Relaxed structures from a DFT study of self-trapped holes (a peroxide at charge +2) in amorphous Ga2O3

They can include metastable forms and reference structures, such as a clean host or a free molecule. Learned potentials proposed many of the starting structures, and made any amorphous part.

A periodic cell (72 Ga and 108 O atoms, charge +1, net moment 1 μB), relaxed in HSE06:
180
Lattice="12.9476 0 0 0 12.9476 0 0 0 12.9476" pbc="T T T"
O 4.931 5.642 0.034
O 11.755 6.17 0.05
Ga 2.148 1.18 0.069
O 2.781 7.05 0.229
O 10.55 0.393 0.336
Ga 2.147 8.785 0.313
Ga 12.37 10.215 0.401
O 6 11.623 0.38
O 4.231 9.697 0.509
Ga 6.658 5.77 0.563
O 0.374 1.136 0.706
O 0.155 3.934 0.69
Ga 7.05 2.503 0.915
Ga 6.209 9.77 0.853
O 8.135 9.568 0.985
O 10.31 3.543 1.075
O 3.641 3.815 1.103
Ga 3.241 11.145 1.147
O 7.47 4.323 1.41
Ga 3.643 5.676 1.403
Ga 10.094 1.75 1.453
O 5.613 1.441 1.551
Ga 11.149 6.854 1.622
O 10.386 8.556 1.585
O 6.781 7.267 1.672
O 2.699 1.462 1.837
O 1.914 9.981 1.753
Ga 5.617 12.6 1.907
O 9.443 6.243 2.007
Ga 8.515 7.935 2.024
O 8.384 1.913 2.232
Ga 9.172 4.429 2.21
Ga 0.508 4.793 2.216
O 12.034 10.716 2.159
Ga 4.198 2.535 2.301
Ga 0.154 1.735 2.414
O 2.15 5.577 2.537
O 3.941 12.082 2.582
O 6.007 9.667 2.682
O 11.292 1.613 2.877
O 4.789 6.018 2.919
O 12.315 6.164 2.877
Ga 5.426 7.895 3.014
O 3.592 8.133 2.994
Ga 10.628 9.762 2.994
O 6.943 12.197 3.105
O 0.895 0.28 3.323
O 5.674 3.354 3.271
O 0.435 3.294 3.393
Ga 2.785 0.429 3.511
Ga 7.779 0.804 3.542
Ga 0.042 11.614 3.483
O 9.272 10.852 3.635
Ga 2.427 9.392 3.686
O 8.259 8.517 3.785
Ga 7.395 10.352 3.781
Ga 5.979 5.008 3.887
Ga 2.772 6.653 3.898
O 3.783 1.937 4.041
O 9.724 3.828 3.977
O 11.398 8.551 4.119
O 1.416 7.9 4.186
O 7.642 5.686 4.269
O 1.425 10.775 4.328
O 9.375 0.57 4.449
Ga 10.513 2.046 4.532
Ga 12.771 7.122 4.463
O 11.666 11.861 4.717
O 5.753 7.686 4.855
O 6.899 1.623 4.957
Ga 5.276 2.584 5.01
Ga 7.631 7.403 5.13
Ga 0.193 3.515 5.199
Ga 9.809 11.739 5.226
Ga 9.015 4.887 5.295
O 0.592 5.412 5.301
O 3.526 9.786 5.321
O 2.756 0.027 5.411
O 3.195 5.905 5.483
O 6.572 10.238 5.452
O 5.571 4.457 5.637
O 12.083 1.633 5.732
O 9.539 6.742 5.728
Ga 10.604 8.334 5.775
Ga 2.397 11.2 5.936
Ga 5.074 9.046 6.086
Ga 8.202 1.166 6.236
O 1.728 3.12 6.17
O 12.145 7.426 6.223
O 10.007 9.986 6.239
O 8.142 12.296 6.172
O 9.627 2.341 6.282
O 11.731 4.066 6.349
Ga 12.244 12.728 6.255
Ga 2.679 1.547 6.495
O 4.481 2.008 6.631
Ga 2.007 4.987 6.621
Ga 4.676 5.732 6.595
O 0.725 11.807 6.866
O 8.397 4.749 7.017
Ga 12.197 5.779 7.036
O 7.481 7.532 6.975
Ga 6.828 11.317 6.996
O 10.619 12.406 7.093
Ga 11.205 2.596 7.339
O 4.699 7.431 7.32
O 7.31 1.926 7.693
Ga 9.034 6.477 7.732
O 5.621 9.926 7.742
O 3.523 4.808 7.759
O 3.04 11.086 7.76
Ga 9.966 10.859 7.898
Ga 5.561 1.444 7.991
O 0.825 5.576 7.982
O 5.662 12.545 7.953
O 1.944 1.006 8.162
O 10.813 5.916 8.201
Ga 7.609 8.912 8.203
Ga 8.362 3.366 8.251
O 8.134 10.677 8.275
O 9.441 8.3 8.382
Ga 1.68 12.118 8.456
O 12.18 1.781 8.765
O 10.097 3.159 8.791
Ga 4.577 11.245 8.8
Ga 5.147 7.221 9.08
Ga 3.706 3.926 9.331
O 5.602 5.456 9.306
O 4.577 2.259 9.368
O 10.94 10.342 9.409
Ga 0.947 1.876 9.521
O 1.803 3.504 9.531
O 8.709 5.9 9.52
O 6.705 8.084 9.566
Ga 0.814 5.056 9.759
O 0.725 11.388 9.815
O 7.453 3.455 9.88
Ga 10.309 8.675 9.941
Ga 10.683 1.873 10.034
Ga 10.605 5.623 10.034
O 3.279 12.393 10.038
Ga 7.155 5.214 10.249
O 8.937 1.192 10.331
O 11.433 7.384 10.497
O 4.092 7.758 10.524
O 5.297 10.753 10.507
O 12.191 4.755 10.574
Ga 4.175 0.935 10.678
Ga 11.962 11.309 10.666
O 11.166 0.01 10.817
O 6.022 0.557 10.85
O 1.327 6.473 10.89
Ga 7.289 2.022 11.05
O 3.582 4.716 11.01
O 0.984 1.02 11.159
O 8.967 8.754 11.233
Ga 7.361 7.923 11.256
Ga 1.894 11.522 11.311
Ga 3.14 6.468 11.455
Ga 4.422 9.393 11.515
Ga 6.462 11.846 11.527
O 11.404 2.458 11.65
O 2.532 9.75 11.62
O 8.311 11.598 11.745
O 9.977 4.991 11.765
O 7.329 6.185 11.83
Ga 12.742 7.137 11.784
Ga 9.335 0.233 11.881
O 3.498 2.006 11.983
Ga 12.253 0.854 12.192
O 6.165 3.166 12.237
O 6.162 8.901 12.172
O 10.923 10.325 12.187
O 0.179 11.493 12.25
Ga 4.41 3.7 12.368
Ga 9.148 10.088 12.504
Ga 11.594 4.138 12.558
O 8.037 1.455 12.665
O 2.767 12.339 12.782
O 0.27 8.58 12.918
